Relaxed surfaces of Ir24Ge2O3 (P-1)

Miller indices refer to the conventional cell with roughly a = 5.4 Å, b = 5.4 Å, c = 32.8 Å, alpha = 88.4°, beta = 91.3°, gamma = 120.0°. A slab's termination, or an adsorbate's site, needn't be the most stable one. Unless it was free, the lattice is the bulk crystal's, which may come from another functional.

A (001) slab (4 Ge, 48 Ir and 6 O atoms), relaxed in r2SCAN:
58
Lattice="5.4161 0 0 -2.6899 4.704 0 0 0 45.3034" pbc="T T F"
O 2.682 1.314 7.174
O -1.879 3.961 7.178
Ge 1.316 0.671 8.102
Ge 3.657 2.453 8.102
O 0.053 2.033 8.162
Ir 1.643 0.126 10.428
Ir 0.294 2.457 10.435
Ir 3.029 2.468 10.43
Ir 4.341 0.079 10.518
Ir 1.653 1.658 12.647
Ir 0.316 3.987 12.642
Ir 4.368 1.65 12.667
Ir 3.02 4.011 12.661
Ir 0.294 0.868 14.892
Ir 3.007 0.871 14.859
Ir -1.043 3.225 14.854
Ir 1.666 3.214 14.885
Ir 1.654 0.085 17.094
Ir 4.364 0.085 17.1
Ir 0.31 2.437 17.098
Ir 3.015 2.439 17.097
Ir 1.661 1.652 19.323
Ir 4.369 1.654 19.32
Ir 0.317 4.005 19.318
Ir 3.023 4.003 19.32
Ir 0.307 0.868 21.541
Ir 3.013 0.868 21.542
Ir -1.04 3.219 21.54
Ir 1.669 3.22 21.542
Ir 1.657 0.083 23.762
Ir 4.368 0.083 23.761
Ir 0.315 2.435 23.763
Ir 3.022 2.435 23.761
Ir 4.373 1.649 25.985
Ir 1.668 1.652 25.983
Ir 0.322 4 25.984
Ir 3.03 4.003 25.981
Ir 0.31 0.866 28.209
Ir 3.016 0.865 28.204
Ir -1.035 3.217 28.205
Ir 1.675 3.216 28.207
Ir 1.67 0.083 30.411
Ir 4.373 0.08 30.444
Ir 0.317 2.429 30.449
Ir 3.025 2.441 30.418
Ir 1.67 1.644 32.643
Ir 0.323 4.005 32.636
Ir 4.375 1.668 32.662
Ir 3.038 3.997 32.656
Ir 3.04 0.872 34.785
Ir 0.321 0.825 34.875
Ir -1.02 3.198 34.868
Ir 1.662 3.186 34.874
O -0.778 3.622 37.141
Ge 0.648 0.28 37.201
Ge 1.034 3.202 37.201
O 1.154 1.694 38.126
O 2.009 4.341 38.129

A (001) slab (4 Ge, 48 Ir and 6 O atoms), relaxed in r2SCAN with the first 49 atoms held:
58
Lattice="5.4161 0 0 -2.6899 4.704 0 0 0 45.3034" pbc="T T F"
O 2.682 1.314 5.924
O -1.879 3.961 5.928
Ge 1.316 0.671 6.852
O 0.053 2.033 6.912
Ge 3.657 2.453 6.852
Ir 1.643 0.126 9.178
Ir 0.294 2.457 9.185
Ir 3.029 2.468 9.18
Ir 4.341 0.079 9.268
Ir 4.368 1.65 11.417
Ir 1.653 1.658 11.397
Ir 0.316 3.987 11.392
Ir 3.02 4.011 11.411
Ir 0.294 0.868 13.642
Ir 3.007 0.871 13.609
Ir -1.043 3.225 13.604
Ir 1.666 3.214 13.635
Ir 1.654 0.085 15.844
Ir 4.364 0.085 15.85
Ir 0.31 2.437 15.848
Ir 3.015 2.439 15.847
Ir 1.661 1.652 18.073
Ir 4.369 1.654 18.07
Ir 0.317 4.005 18.068
Ir 3.023 4.003 18.07
Ir 0.307 0.868 20.291
Ir 3.013 0.868 20.292
Ir -1.04 3.219 20.29
Ir 1.669 3.22 20.292
Ir 1.657 0.083 22.512
Ir 4.368 0.083 22.511
Ir 0.315 2.435 22.513
Ir 3.022 2.435 22.511
Ir 4.373 1.649 24.735
Ir 1.668 1.652 24.733
Ir 0.322 4 24.734
Ir 3.03 4.003 24.731
Ir 0.31 0.866 26.959
Ir 3.016 0.865 26.954
Ir -1.035 3.217 26.955
Ir 1.675 3.216 26.957
Ir 1.67 0.083 29.161
Ir 4.373 0.08 29.194
Ir 0.317 2.429 29.199
Ir 3.025 2.441 29.168
Ir 1.67 1.644 31.393
Ir 4.375 1.668 31.412
Ir 0.323 4.005 31.386
Ir 3.038 3.997 31.406
Ir -1.025 3.202 33.537
Ir 0.354 0.882 33.614
Ir 3.046 0.866 33.611
Ir 1.697 3.243 33.61
O 2.808 0.454 35.863
Ge 0.994 0.875 35.938
Ge 1.384 3.788 35.937
O 0.877 2.378 36.869
O 2.749 4.435 36.865
